Relaxed point defects in Ge15Si8 (Pm-3n)

Each is one defect in a periodic cell, named by the atoms that it adds and removes. Nearby atoms may have rearranged, and its site needn't be the most stable one. Unless it was free, the lattice is the bulk crystal's, which may come from another functional.

One Si vacancy (Ge60Si31, charge -4), loosely relaxed in r2SCAN+rVV10:
91
Lattice="10.4188 10.4188 0 10.4188 0 -10.4188 0 10.4188 -10.4188" pbc="T T T"
Si 18.91 18.947 -18.893
Ge 15.607 16.829 -18.796
Ge 15.534 14.348 -18.75
Ge 11.815 10.819 -17.935
Si 13.462 13.456 -17.779
Ge 9.281 10.441 -17.661
Si 17.541 17.565 -17.567
Ge 12.483 15.537 -16.908
Ge 18.783 15.629 -16.877
Ge 7.824 10.427 -15.671
Ge 12.988 10.422 -15.728
Ge 14.362 12.487 -15.712
Ge 16.844 12.455 -15.637
Ge 14.369 18.775 -15.633
Ge 16.847 18.805 -15.633
Ge 12.451 15.603 -14.424
Ge 18.805 15.635 -14.397
Si 7.124 7.141 -13.705
Si 13.696 7.145 -13.71
Si 7.128 13.708 -13.681
Si 13.702 13.677 -13.73
Si 17.573 13.693 -13.708
Si 13.678 17.534 -13.694
Ge 9.174 10.426 -13.603
Ge 11.66 10.42 -13.637
Ge 10.421 5.183 -13.02
Ge 10.421 15.629 -13.025
Ge 15.63 14.377 -12.476
Ge 15.618 16.855 -12.455
Si 12.332 8.494 -12.371
Si 12.346 12.339 -12.36
Si 18.947 12.371 -12.352
Si 8.481 8.498 -12.348
Si 8.472 12.344 -12.342
Si 12.354 18.897 -12.324
Ge 10.41 7.243 -11.661
Ge 10.414 13.583 -11.657
Ge 10.441 3.188 -11.582
Ge 10.412 17.663 -11.638
Ge 5.169 7.815 -10.417
Ge 15.626 7.809 -10.411
Ge 7.231 9.187 -10.418
Ge 13.584 9.174 -10.434
Ge 17.665 9.205 -10.411
Ge 3.185 9.254 -10.419
Ge 13.599 11.649 -10.431
Ge 7.199 11.672 -10.413
Ge 17.717 11.686 -10.402
Ge 5.106 12.985 -10.398
Ge 15.656 13.02 -10.424
Ge 2.901 11.777 -10.022
Ge 10.417 7.214 -9.175
Ge 10.417 13.595 -9.178
Ge 10.437 17.712 -9.157
Ge 10.82 2.937 -9.06
Si 8.597 1.969 -8.497
Si 8.491 8.485 -8.5
Si 12.346 8.475 -8.496
Si 1.929 8.576 -8.465
Si 12.356 12.344 -8.494
Si 8.48 12.35 -8.488
Ge 5.238 3.968 -8.376
Ge 5.211 6.445 -8.377
Ge 10.426 5.123 -7.86
Ge 10.418 15.649 -7.813
Ge 9.184 10.418 -7.251
Si 7.182 3.266 -7.151
Si 3.271 7.163 -7.16
Ge 11.662 10.407 -7.247
Si 7.113 13.7 -7.153
Si 7.147 7.13 -7.135
Si 13.673 7.105 -7.144
Si 13.715 13.698 -7.135
Ge 2.048 5.22 -6.453
Ge 8.409 5.205 -6.446
Ge 3.983 2.042 -5.193
Ge 6.46 2.049 -5.207
Ge 3.964 8.405 -5.217
Ge 6.443 8.377 -5.212
Ge 7.812 10.427 -5.206
Ge 13.026 10.41 -5.192
Ge 2.045 5.204 -3.972
Ge 8.376 5.212 -3.968
Si 3.27 3.266 -3.252
Si 7.135 7.146 -3.277
Ge 9.194 10.426 -3.17
Ge 11.672 10.427 -3.132
Ge 5.203 3.971 -2.007
Ge 5.2 6.447 -2.045
Si 8.488 8.5 -1.92
Si 1.962 1.914 -1.84

One Si vacancy (Ge60Si31, charge +1, atomic moments summing to 0.4 μB), relaxed in r2SCAN+rVV10:
91
Lattice="10.4188 10.4188 0 10.4188 0 -10.4188 0 10.4188 -10.4188" pbc="T T T"
Si 18.898 18.91 -18.915
Ge 15.727 14.445 -18.808
Ge 15.645 16.896 -18.812
Ge 11.648 10.64 -17.874
Ge 9.148 10.427 -17.671
Si 13.856 13.74 -17.509
Si 17.564 17.565 -17.544
Ge 12.475 15.592 -16.863
Ge 18.825 15.642 -16.85
Ge 13 10.48 -15.735
Ge 7.798 10.429 -15.609
Ge 14.455 12.447 -15.599
Ge 16.914 12.449 -15.618
Ge 14.384 18.785 -15.632
Ge 16.853 18.803 -15.621
Ge 12.45 15.614 -14.39
Ge 18.812 15.634 -14.378
Si 7.136 7.14 -13.698
Si 13.694 7.155 -13.725
Ge 11.637 10.431 -13.653
Si 7.132 13.702 -13.684
Si 13.709 13.698 -13.697
Si 17.57 13.709 -13.688
Si 13.695 17.545 -13.7
Ge 9.17 10.431 -13.584
Ge 10.426 5.213 -12.998
Ge 10.416 15.622 -13.018
Ge 15.636 14.397 -12.457
Ge 15.626 16.862 -12.456
Si 12.341 8.508 -12.386
Si 12.344 12.333 -12.365
Si 12.347 18.899 -12.352
Si 8.488 8.496 -12.348
Si 18.903 12.343 -12.344
Si 8.484 12.354 -12.337
Ge 10.423 7.262 -11.668
Ge 10.421 13.586 -11.653
Ge 10.416 17.664 -11.653
Ge 10.406 3.161 -11.615
Ge 5.228 7.81 -10.418
Ge 15.613 7.827 -10.437
Ge 3.18 9.162 -10.416
Ge 7.264 9.174 -10.411
Ge 13.575 9.177 -10.433
Ge 17.656 9.184 -10.43
Ge 7.251 11.638 -10.401
Ge 13.575 11.644 -10.424
Ge 17.615 11.646 -10.449
Ge 15.605 13.029 -10.428
Ge 5.236 13.06 -10.393
Ge 3.185 11.662 -10.349
Ge 10.432 7.19 -9.202
Ge 10.43 13.593 -9.184
Ge 10.414 17.677 -9.185
Ge 10.363 3.007 -9.124
Si 8.365 1.88 -8.476
Si 1.906 8.539 -8.508
Si 8.511 8.456 -8.495
Si 12.343 8.458 -8.495
Si 8.512 12.34 -8.481
Si 12.348 12.333 -8.486
Ge 5.18 3.977 -8.386
Ge 5.185 6.449 -8.382
Ge 10.444 5.117 -7.822
Ge 10.425 15.637 -7.819
Ge 9.202 10.396 -7.259
Si 13.706 7.118 -7.15
Ge 11.663 10.392 -7.248
Si 7.093 3.291 -7.125
Si 7.136 7.123 -7.139
Si 3.252 7.167 -7.147
Si 7.194 13.701 -7.12
Si 13.688 13.694 -7.122
Ge 2.028 5.217 -6.442
Ge 8.388 5.187 -6.445
Ge 3.961 2.029 -5.191
Ge 6.427 2.039 -5.19
Ge 3.959 8.421 -5.241
Ge 6.442 8.39 -5.223
Ge 7.844 10.411 -5.217
Ge 13.023 10.4 -5.203
Ge 2.031 5.208 -3.966
Ge 8.381 5.207 -3.968
Si 3.277 3.274 -3.256
Si 7.134 7.144 -3.294
Ge 9.192 10.42 -3.164
Ge 11.663 10.417 -3.155
Ge 5.198 6.466 -2.053
Ge 5.208 3.994 -2.027
Si 1.912 1.929 -1.885
Si 8.489 8.488 -1.931

One Si vacancy (Ge60Si31, charge -1, atomic moments summing to 0.5 μB), loosely relaxed in r2SCAN+rVV10:
91
Lattice="10.4188 10.4188 0 10.4188 0 -10.4188 0 10.4188 -10.4188" pbc="T T T"
Si 18.934 18.923 -18.917
Ge 15.569 14.438 -18.774
Ge 15.631 16.902 -18.809
Ge 11.833 10.483 -18.098
Si 13.478 13.737 -17.781
Ge 9.297 10.454 -17.741
Si 17.568 17.578 -17.563
Ge 18.796 15.633 -16.863
Ge 12.426 15.709 -16.868
Ge 12.999 10.455 -15.844
Ge 14.327 12.526 -15.804
Ge 7.884 10.435 -15.67
Ge 16.828 12.473 -15.657
Ge 14.401 18.826 -15.624
Ge 16.883 18.828 -15.637
Ge 12.445 15.638 -14.41
Ge 18.816 15.625 -14.385
Si 13.695 13.693 -13.784
Si 7.144 7.141 -13.716
Si 13.693 7.127 -13.719
Ge 11.652 10.42 -13.718
Si 7.118 13.699 -13.669
Si 17.57 13.689 -13.71
Si 13.706 17.546 -13.712
Ge 9.182 10.429 -13.594
Ge 10.426 5.193 -12.981
Ge 10.406 15.616 -13.038
Ge 15.622 14.364 -12.501
Ge 15.637 16.831 -12.487
Si 8.485 8.5 -12.352
Si 12.336 8.508 -12.409
Si 12.355 12.328 -12.418
Si 8.473 12.344 -12.336
Si 18.939 12.385 -12.32
Si 12.35 18.866 -12.35
Ge 10.418 7.268 -11.663
Ge 10.426 13.573 -11.673
Ge 10.399 17.645 -11.669
Ge 10.434 3.211 -11.509
Ge 13.572 9.198 -10.458
Ge 13.588 11.66 -10.458
Ge 5.245 7.739 -10.429
Ge 15.619 7.854 -10.426
Ge 3.214 9.064 -10.431
Ge 7.243 9.177 -10.419
Ge 17.672 9.22 -10.411
Ge 7.2 11.647 -10.411
Ge 17.705 11.696 -10.39
Ge 15.641 13.026 -10.434
Ge 5.12 12.975 -10.326
Ge 3.011 11.526 -9.989
Ge 10.412 7.29 -9.188
Ge 10.425 13.569 -9.193
Ge 10.392 17.602 -9.202
Ge 10.679 3.185 -8.979
Si 1.955 8.321 -8.557
Si 8.592 1.993 -8.485
Si 8.48 8.515 -8.483
Si 12.35 8.519 -8.505
Si 12.365 12.332 -8.499
Si 8.469 12.362 -8.495
Ge 5.233 3.943 -8.372
Ge 5.228 6.406 -8.369
Ge 10.385 5.299 -7.771
Ge 10.416 15.592 -7.804
Ge 9.175 10.444 -7.24
Ge 11.652 10.423 -7.226
Si 7.112 13.727 -7.153
Si 7.175 3.284 -7.133
Si 3.288 7.062 -7.131
Si 7.128 7.157 -7.123
Si 13.709 7.187 -7.15
Si 13.722 13.663 -7.115
Ge 2.032 5.152 -6.415
Ge 8.359 5.237 -6.412
Ge 3.983 2.026 -5.154
Ge 6.469 2.032 -5.203
Ge 3.943 8.393 -5.246
Ge 6.421 8.403 -5.202
Ge 7.803 10.45 -5.198
Ge 13.008 10.423 -5.164
Ge 8.351 5.215 -3.95
Ge 2.042 5.154 -3.931
Si 7.116 7.155 -3.272
Si 3.267 3.21 -3.17
Ge 9.19 10.448 -3.15
Ge 11.67 10.425 -3.091
Ge 5.198 3.952 -1.963
Ge 5.19 6.447 -2.025
Si 8.484 8.504 -1.924
Si 1.922 1.877 -1.706

One Si vacancy (Ge60Si31, charge -3, atomic moments summing to 0.5 μB), loosely relaxed in r2SCAN+rVV10:
91
Lattice="10.4188 10.4188 0 10.4188 0 -10.4188 0 10.4188 -10.4188" pbc="T T T"
Si 18.9 18.927 -18.908
Ge 15.613 14.405 -18.797
Ge 15.626 16.868 -18.805
Ge 11.729 10.672 -18.009
Si 13.521 13.572 -17.881
Ge 9.228 10.424 -17.675
Si 17.55 17.566 -17.557
Ge 12.467 15.584 -16.928
Ge 18.8 15.633 -16.864
Ge 12.96 10.435 -15.806
Ge 14.339 12.496 -15.809
Ge 7.814 10.423 -15.658
Ge 16.836 12.459 -15.656
Ge 14.372 18.789 -15.627
Ge 16.848 18.801 -15.626
Ge 12.451 15.614 -14.443
Ge 18.812 15.625 -14.384
Si 13.703 13.674 -13.79
Si 7.129 7.133 -13.703
Si 13.693 7.141 -13.719
Ge 11.653 10.418 -13.684
Si 7.137 13.708 -13.682
Si 17.57 13.684 -13.711
Si 13.683 17.537 -13.697
Ge 9.174 10.422 -13.607
Ge 10.421 5.175 -12.982
Ge 10.425 15.63 -13.04
Ge 15.619 14.365 -12.499
Ge 15.619 16.841 -12.463
Si 12.332 8.503 -12.391
Si 8.492 12.345 -12.35
Si 12.357 12.332 -12.402
Si 8.481 8.496 -12.349
Si 18.94 12.375 -12.33
Si 12.366 18.891 -12.312
Ge 10.414 7.254 -11.662
Ge 10.433 13.584 -11.674
Ge 10.412 17.659 -11.652
Ge 10.432 3.187 -11.512
Ge 5.19 7.788 -10.417
Ge 15.62 7.827 -10.425
Ge 3.201 9.207 -10.391
Ge 7.235 9.184 -10.419
Ge 13.577 9.185 -10.445
Ge 17.662 9.205 -10.421
Ge 7.237 11.665 -10.419
Ge 13.588 11.656 -10.447
Ge 17.693 11.682 -10.4
Ge 5.181 13.002 -10.4
Ge 15.639 13.026 -10.433
Ge 3.037 11.733 -9.926
Ge 10.416 7.237 -9.181
Ge 10.432 13.589 -9.189
Ge 10.409 17.668 -9.178
Ge 10.714 2.995 -8.979
Si 8.543 1.958 -8.474
Si 1.917 8.481 -8.488
Si 8.488 8.493 -8.496
Si 12.348 8.488 -8.5
Si 12.362 12.336 -8.493
Si 8.498 12.351 -8.49
Ge 5.223 3.961 -8.374
Ge 5.211 6.431 -8.371
Ge 10.396 5.179 -7.831
Ge 10.423 15.629 -7.81
Si 13.689 7.131 -7.152
Ge 9.19 10.422 -7.248
Ge 11.665 10.409 -7.231
Si 7.139 13.71 -7.153
Si 7.155 3.275 -7.133
Si 3.269 7.125 -7.149
Si 7.135 7.143 -7.13
Si 13.713 13.682 -7.117
Ge 2.04 5.193 -6.428
Ge 8.381 5.217 -6.434
Ge 3.973 2.04 -5.16
Ge 6.449 2.044 -5.194
Ge 3.948 8.409 -5.236
Ge 6.432 8.399 -5.21
Ge 7.821 10.441 -5.203
Ge 13.016 10.417 -5.163
Ge 8.372 5.219 -3.966
Ge 2.039 5.179 -3.942
Si 7.132 7.157 -3.282
Si 3.271 3.245 -3.194
Ge 9.206 10.443 -3.157
Ge 11.691 10.443 -3.078
Ge 5.221 3.98 -2.006
Ge 5.199 6.457 -2.048
Si 8.492 8.506 -1.926
Si 1.97 1.912 -1.718

One interstitial Ge atom (Ge61Si32, charge +2), loosely relaxed in r2SCAN+rVV10:
93
Lattice="10.4188 10.4188 0 10.4188 0 -10.4188 0 10.4188 -10.4188" pbc="T T T"
Si 12.355 12.343 -18.893
Si 18.895 18.917 -18.901
Ge 15.631 14.4 -18.787
Ge 15.623 16.866 -18.798
Ge 9.185 10.423 -17.658
Ge 11.651 10.414 -17.653
Si 13.711 13.695 -17.541
Si 17.547 17.56 -17.55
Ge 12.449 15.616 -16.864
Ge 18.798 15.638 -16.859
Ge 7.82 10.424 -15.619
Ge 13.015 10.411 -15.613
Ge 14.389 12.447 -15.615
Ge 16.854 12.485 -15.614
Ge 14.414 18.759 -15.632
Ge 16.873 18.803 -15.622
Ge 12.432 15.601 -14.397
Ge 18.805 15.648 -14.391
Si 7.13 7.147 -13.695
Si 13.686 7.126 -13.686
Si 7.14 13.703 -13.687
Si 13.698 13.691 -13.694
Si 17.559 13.726 -13.692
Si 13.7 17.519 -13.713
Ge 9.181 10.424 -13.581
Ge 11.646 10.415 -13.579
Ge 10.419 5.231 -13.036
Ge 10.4 15.605 -13.038
Ge 15.625 14.388 -12.444
Ge 15.623 16.856 -12.447
Si 8.48 8.497 -12.339
Si 12.336 8.484 -12.344
Si 12.348 12.34 -12.337
Si 8.49 12.353 -12.343
Si 18.908 12.366 -12.33
Si 12.333 18.88 -12.346
Ge 10.424 3.203 -11.638
Ge 10.407 7.252 -11.643
Ge 10.42 13.586 -11.64
Ge 10.381 17.637 -11.634
Ge 5.225 7.79 -10.41
Ge 15.609 7.811 -10.412
Ge 3.178 9.17 -10.397
Ge 7.244 9.193 -10.41
Ge 13.583 9.179 -10.416
Ge 17.642 9.192 -10.405
Ge 3.195 11.644 -10.397
Ge 13.592 11.643 -10.415
Ge 7.251 11.656 -10.411
Ge 17.657 11.66 -10.404
Ge 5.237 13.045 -10.41
Ge 15.624 13.025 -10.411
Ge 10.428 3.177 -9.167
Ge 10.41 7.244 -9.178
Ge 10.42 13.591 -9.176
Ge 10.403 17.658 -9.162
Si 8.496 1.935 -8.481
Si 1.917 8.478 -8.47
Si 8.482 8.49 -8.483
Si 12.344 8.474 -8.486
Si 12.351 12.347 -8.492
Si 8.489 12.358 -8.477
Ge 5.215 3.973 -8.379
Ge 5.201 6.44 -8.365
Ge 10.414 5.216 -7.803
Ge 10.414 15.619 -7.8
Ge 11.649 10.412 -7.263
Ge 9.181 10.422 -7.247
Si 7.147 3.292 -7.139
Si 3.271 7.129 -7.128
Si 7.129 7.142 -7.126
Si 13.69 7.12 -7.142
Si 7.142 13.71 -7.131
Si 13.706 13.701 -7.139
Ge 2.03 5.2 -6.443
Ge 8.382 5.219 -6.439
Ge 7.753 10.431 -5.25
Ge 13.126 10.402 -5.302
Ge 4.018 2.047 -5.224
Ge 6.476 2.042 -5.208
Ge 3.947 8.378 -5.199
Ge 6.41 8.379 -5.206
Ge 2.034 5.197 -3.977
Ge 8.363 5.218 -3.974
Si 3.309 3.286 -3.305
Si 7.109 7.133 -3.287
Ge 11.654 10.408 -3.297
Ge 9.151 10.423 -3.192
Ge 5.216 3.98 -2.024
Ge 5.192 6.444 -2.024
Si 1.935 1.932 -1.93
Si 8.46 8.485 -1.919
Ge 10.79 10.402 -0.811

One interstitial Ge atom (Ge61Si32, charge +4), relaxed in r2SCAN+rVV10:
93
Lattice="10.4188 10.4188 0 10.4188 0 -10.4188 0 10.4188 -10.4188" pbc="T T T"
Si 12.378 12.396 -18.993
Si 18.863 18.869 -18.928
Ge 15.647 14.405 -18.834
Ge 15.616 16.862 -18.801
Ge 11.409 10.458 -18.012
Ge 8.999 10.412 -17.693
Si 13.684 13.756 -17.618
Si 17.531 17.543 -17.544
Ge 18.803 15.642 -16.856
Ge 12.436 15.653 -16.872
Ge 13.07 9.604 -16.525
Ge 14.65 12.777 -15.682
Ge 7.715 10.424 -15.623
Ge 17.063 12.504 -15.613
Ge 14.371 18.797 -15.628
Ge 16.823 18.779 -15.626
Ge 13.082 11.257 -14.702
Ge 18.816 15.645 -14.393
Ge 12.408 15.665 -14.412
Si 7.124 7.129 -13.712
Si 7.127 13.725 -13.712
Si 13.713 13.798 -13.66
Si 13.693 17.553 -13.699
Si 13.663 7.054 -13.639
Ge 8.992 10.441 -13.554
Si 17.609 13.727 -13.646
Ge 11.404 10.355 -13.254
Ge 10.413 5.193 -13.019
Ge 10.399 15.658 -13.037
Ge 15.622 16.856 -12.467
Ge 15.677 14.397 -12.398
Si 12.34 18.904 -12.356
Si 12.367 8.421 -12.278
Si 8.46 8.46 -12.328
Si 18.935 12.339 -12.332
Si 8.451 12.406 -12.329
Si 12.345 12.388 -12.247
Ge 10.437 3.162 -11.655
Ge 10.381 13.65 -11.654
Ge 10.413 17.677 -11.65
Ge 10.397 7.216 -11.64
Ge 3.221 9.185 -10.467
Ge 3.205 11.643 -10.464
Ge 5.227 7.814 -10.445
Ge 15.632 7.808 -10.408
Ge 7.246 9.199 -10.413
Ge 13.614 9.17 -10.384
Ge 17.652 9.191 -10.426
Ge 13.643 11.629 -10.377
Ge 7.237 11.659 -10.409
Ge 17.672 11.651 -10.423
Ge 5.223 13.028 -10.437
Ge 15.654 13.013 -10.392
Ge 10.419 3.205 -9.197
Ge 10.42 7.252 -9.182
Ge 10.431 13.579 -9.192
Ge 10.369 17.61 -9.188
Si 1.925 8.43 -8.588
Si 8.475 1.975 -8.504
Si 8.503 8.509 -8.506
Si 12.342 8.486 -8.478
Si 8.502 12.345 -8.502
Si 12.354 12.336 -8.491
Ge 5.216 3.976 -8.371
Ge 5.249 6.435 -8.436
Ge 10.415 5.225 -7.82
Ge 10.402 15.6 -7.811
Ge 9.209 10.429 -7.265
Si 3.28 7.028 -7.192
Si 7.171 7.127 -7.181
Ge 11.664 10.413 -7.245
Si 7.172 13.727 -7.179
Si 7.142 3.303 -7.131
Si 13.695 7.141 -7.141
Si 13.707 13.686 -7.138
Ge 1.991 5.151 -6.439
Ge 8.397 5.212 -6.448
Ge 3.971 2.024 -5.216
Ge 6.423 2.064 -5.214
Ge 4.191 8.049 -5.164
Ge 6.604 8.353 -5.222
Ge 7.894 10.424 -5.209
Ge 13.023 10.408 -5.213
Ge 2.01 5.158 -3.979
Ge 8.38 5.214 -3.987
Si 3.288 3.261 -3.293
Si 7.153 7.127 -3.25
Ge 9.206 10.418 -3.156
Ge 11.661 10.41 -3.18
Ge 5.206 3.972 -2.048
Ge 5.215 6.429 -2.01
Si 1.935 1.915 -1.943
Si 8.49 8.504 -1.915

One interstitial Ge atom (Ge61Si32, charge +1, atomic moments summing to 0.5 μB), loosely relaxed in r2SCAN+rVV10:
93
Lattice="10.4188 10.4188 0 10.4188 0 -10.4188 0 10.4188 -10.4188" pbc="T T T"
Si 12.357 12.343 -18.907
Si 18.897 18.916 -18.91
Ge 15.637 14.403 -18.797
Ge 15.622 16.87 -18.799
Ge 9.187 10.422 -17.665
Ge 11.657 10.417 -17.661
Si 13.711 13.7 -17.551
Si 17.548 17.562 -17.552
Ge 12.455 15.62 -16.864
Ge 18.798 15.637 -16.864
Ge 7.818 10.423 -15.626
Ge 13.023 10.414 -15.622
Ge 14.397 12.455 -15.626
Ge 16.862 12.47 -15.627
Ge 14.401 18.778 -15.625
Ge 16.866 18.803 -15.623
Ge 12.437 15.608 -14.393
Ge 18.802 15.642 -14.394
Si 7.131 7.144 -13.696
Si 13.684 7.132 -13.693
Si 7.139 13.702 -13.69
Si 13.699 13.69 -13.699
Si 17.561 13.715 -13.698
Si 13.699 17.53 -13.704
Ge 9.183 10.42 -13.587
Ge 11.651 10.412 -13.588
Ge 10.417 5.223 -13.034
Ge 10.403 15.601 -13.036
Ge 15.628 14.383 -12.452
Ge 15.624 16.851 -12.449
Si 12.315 18.879 -12.353
Si 8.481 8.497 -12.339
Si 12.335 8.483 -12.347
Si 8.492 12.349 -12.349
Si 12.35 12.336 -12.342
Si 18.907 12.352 -12.344
Ge 10.422 13.58 -11.65
Ge 10.376 17.635 -11.653
Ge 10.421 3.194 -11.64
Ge 10.408 7.248 -11.645
Ge 5.215 7.792 -10.416
Ge 15.613 7.813 -10.416
Ge 3.172 9.183 -10.404
Ge 7.239 9.197 -10.414
Ge 13.583 9.176 -10.416
Ge 17.651 9.189 -10.417
Ge 13.592 11.641 -10.415
Ge 3.203 11.657 -10.403
Ge 7.258 11.66 -10.414
Ge 17.663 11.656 -10.413
Ge 5.246 13.045 -10.416
Ge 15.628 13.021 -10.414
Ge 10.428 3.179 -9.171
Ge 10.411 7.246 -9.177
Ge 10.424 13.592 -9.183
Ge 10.404 17.662 -9.178
Si 8.497 1.934 -8.485
Si 1.921 8.482 -8.476
Si 8.48 8.491 -8.491
Si 12.342 8.483 -8.482
Si 12.348 12.34 -8.49
Si 8.497 12.357 -8.483
Ge 5.212 3.97 -8.38
Ge 5.199 6.438 -8.372
Ge 10.417 5.217 -7.803
Ge 10.415 15.624 -7.809
Ge 9.172 10.421 -7.251
Ge 11.64 10.413 -7.245
Si 7.146 3.288 -7.141
Si 3.269 7.126 -7.131
Si 7.128 7.141 -7.134
Si 13.691 7.13 -7.14
Si 7.145 13.708 -7.137
Si 13.702 13.694 -7.14
Ge 2.028 5.197 -6.446
Ge 8.38 5.218 -6.444
Ge 4.006 2.04 -5.22
Ge 6.468 2.04 -5.21
Ge 3.954 8.377 -5.205
Ge 6.419 8.382 -5.212
Ge 7.775 10.427 -5.24
Ge 13.082 10.41 -5.248
Ge 2.033 5.199 -3.977
Ge 8.364 5.218 -3.976
Si 3.297 3.279 -3.303
Si 7.111 7.138 -3.286
Ge 9.135 10.416 -3.189
Ge 11.613 10.399 -3.236
Ge 5.213 3.979 -2.028
Ge 5.191 6.445 -2.033
Si 1.933 1.931 -1.915
Si 8.467 8.491 -1.929
Ge 10.857 10.426 -0.595

One interstitial Si atom (Ge60Si33, charge +2), loosely relaxed in r2SCAN+rVV10:
93
Lattice="10.4188 10.4188 0 10.4188 0 -10.4188 0 10.4188 -10.4188" pbc="T T T"
Si 12.344 12.271 -18.935
Si 18.921 18.889 -18.913
Ge 15.685 14.385 -18.818
Ge 15.664 16.85 -18.809
Ge 9.191 10.392 -17.661
Ge 11.664 10.354 -17.648
Si 13.722 13.612 -17.6
Si 17.581 17.538 -17.549
Ge 18.836 15.619 -16.86
Ge 12.446 15.663 -16.927
Ge 11.963 13.347 -15.683
Si 13.004 10.323 -15.635
Ge 7.825 10.408 -15.625
Ge 14.445 12.294 -15.624
Ge 16.961 12.454 -15.631
Ge 14.422 18.809 -15.633
Ge 16.886 18.781 -15.628
Ge 18.829 15.617 -14.396
Ge 12.441 15.648 -14.336
Si 7.155 7.117 -13.707
Si 13.704 7.091 -13.694
Si 13.705 13.614 -13.667
Si 7.146 13.667 -13.694
Si 17.594 13.69 -13.687
Si 13.752 17.576 -13.696
Ge 9.195 10.39 -13.594
Ge 11.669 10.352 -13.616
Ge 10.437 5.175 -13.024
Ge 10.385 15.594 -12.987
Ge 15.653 16.842 -12.455
Si 8.497 12.316 -12.352
Ge 15.673 14.379 -12.447
Si 12.337 18.873 -12.354
Si 12.357 8.438 -12.346
Si 8.497 8.468 -12.344
Si 12.338 12.265 -12.327
Si 18.924 12.32 -12.345
Ge 10.437 3.14 -11.661
Ge 10.419 7.212 -11.664
Ge 10.426 13.545 -11.649
Ge 10.413 17.64 -11.643
Ge 5.22 7.78 -10.408
Ge 15.641 7.785 -10.433
Ge 3.183 9.13 -10.426
Ge 13.602 9.134 -10.418
Ge 7.251 9.162 -10.42
Ge 17.674 9.162 -10.418
Ge 3.184 11.592 -10.442
Ge 7.253 11.627 -10.416
Ge 13.6 11.595 -10.404
Ge 17.671 11.627 -10.422
Ge 5.211 12.978 -10.423
Ge 15.628 12.978 -10.42
Ge 10.428 3.126 -9.194
Ge 10.412 7.225 -9.199
Ge 10.439 13.564 -9.183
Ge 10.423 17.632 -9.177
Si 8.499 1.899 -8.489
Si 1.944 8.437 -8.495
Si 8.492 8.471 -8.49
Si 12.338 8.457 -8.491
Si 8.511 12.322 -8.496
Si 12.359 12.311 -8.488
Ge 5.221 3.945 -8.39
Ge 5.22 6.408 -8.38
Ge 10.39 5.179 -7.857
Ge 10.443 15.598 -7.816
Si 13.759 7.164 -7.156
Ge 9.194 10.395 -7.25
Ge 11.659 10.386 -7.246
Si 7.183 13.694 -7.152
Si 7.148 3.252 -7.146
Si 3.288 7.094 -7.143
Si 7.142 7.115 -7.136
Si 13.718 13.663 -7.14
Ge 2.051 5.167 -6.443
Ge 8.382 5.181 -6.445
Ge 3.994 2.007 -5.213
Ge 6.457 2.011 -5.211
Ge 3.961 8.344 -5.208
Ge 6.431 8.351 -5.208
Ge 7.831 10.369 -5.21
Ge 13.03 10.398 -5.213
Ge 2.048 5.166 -3.976
Ge 8.377 5.179 -3.975
Si 3.295 3.242 -3.286
Si 7.139 7.114 -3.281
Ge 9.193 10.393 -3.171
Ge 11.657 10.383 -3.179
Ge 5.217 3.942 -2.034
Ge 5.217 6.405 -2.039
Si 1.939 1.888 -1.938
Si 8.492 8.468 -1.929

One interstitial Si atom (Ge60Si33, charge -2), loosely relaxed in r2SCAN+rVV10:
93
Lattice="10.4188 10.4188 0 10.4188 0 -10.4188 0 10.4188 -10.4188" pbc="T T T"
Si 12.334 12.277 -18.954
Si 18.863 18.897 -18.942
Ge 15.635 14.356 -18.794
Ge 15.617 16.833 -18.821
Ge 9.13 10.414 -17.729
Ge 11.569 10.418 -17.631
Si 13.707 13.593 -17.564
Si 17.532 17.56 -17.568
Ge 12.484 15.556 -16.883
Ge 18.838 15.678 -16.883
Ge 14.638 12.426 -15.666
Ge 17.085 12.541 -15.668
Ge 7.798 10.406 -15.637
Ge 11.883 11.711 -15.564
Ge 14.361 18.762 -15.645
Ge 16.827 18.793 -15.637
Si 13.946 10.5 -14.526
Ge 12.465 15.581 -14.417
Ge 18.82 15.657 -14.408
Si 13.717 7.104 -13.755
Si 13.711 13.629 -13.791
Si 7.091 7.114 -13.711
Si 7.137 13.696 -13.709
Si 17.616 13.724 -13.689
Si 13.674 17.521 -13.708
Ge 11.439 10.396 -13.568
Ge 8.993 10.368 -13.503
Ge 10.432 5.209 -13.039
Ge 10.43 15.596 -13.041
Ge 15.613 14.351 -12.496
Ge 15.596 16.821 -12.461
Si 12.341 8.466 -12.437
Si 12.364 12.263 -12.383
Si 18.937 12.344 -12.361
Si 12.341 18.883 -12.356
Si 8.402 8.427 -12.306
Si 8.459 12.355 -12.34
Ge 10.443 3.167 -11.669
Ge 10.414 7.242 -11.678
Ge 10.448 13.558 -11.689
Ge 10.417 17.638 -11.662
Ge 13.565 9.156 -10.477
Ge 17.642 9.175 -10.454
Ge 3.183 11.628 -10.45
Ge 17.661 11.648 -10.452
Ge 15.632 13.008 -10.451
Ge 5.177 7.788 -10.419
Ge 15.602 7.79 -10.443
Ge 3.15 9.162 -10.409
Ge 7.214 9.169 -10.384
Ge 7.253 11.639 -10.405
Ge 13.6 11.623 -10.438
Ge 5.222 13.001 -10.418
Ge 10.426 3.154 -9.197
Ge 10.416 7.225 -9.202
Ge 10.45 13.588 -9.216
Ge 10.408 17.677 -9.187
Si 8.469 1.936 -8.521
Si 1.91 8.501 -8.451
Si 8.499 8.478 -8.491
Si 12.35 8.462 -8.518
Si 8.537 12.34 -8.508
Si 12.37 12.334 -8.511
Ge 5.214 3.973 -8.411
Ge 5.203 6.446 -8.368
Ge 10.439 5.185 -7.826
Ge 10.452 15.634 -7.835
Ge 9.206 10.406 -7.263
Ge 11.672 10.399 -7.278
Si 7.136 3.282 -7.163
Si 13.685 7.097 -7.166
Si 7.234 13.742 -7.192
Si 13.714 13.693 -7.153
Si 7.159 7.122 -7.139
Si 3.282 7.17 -7.129
Ge 2.063 5.214 -6.456
Ge 8.396 5.192 -6.462
Ge 3.989 2.019 -5.233
Ge 6.454 2.029 -5.228
Ge 4.023 8.44 -5.213
Ge 6.479 8.356 -5.212
Ge 7.853 10.427 -5.224
Ge 13.029 10.395 -5.23
Ge 2.048 5.182 -3.987
Ge 8.394 5.192 -3.988
Si 3.294 3.257 -3.304
Si 7.158 7.117 -3.288
Ge 9.198 10.406 -3.18
Ge 11.662 10.395 -3.184
Ge 5.209 6.427 -2.06
Si 1.942 1.908 -1.951
Ge 5.213 3.955 -2.042
Si 8.498 8.475 -1.936
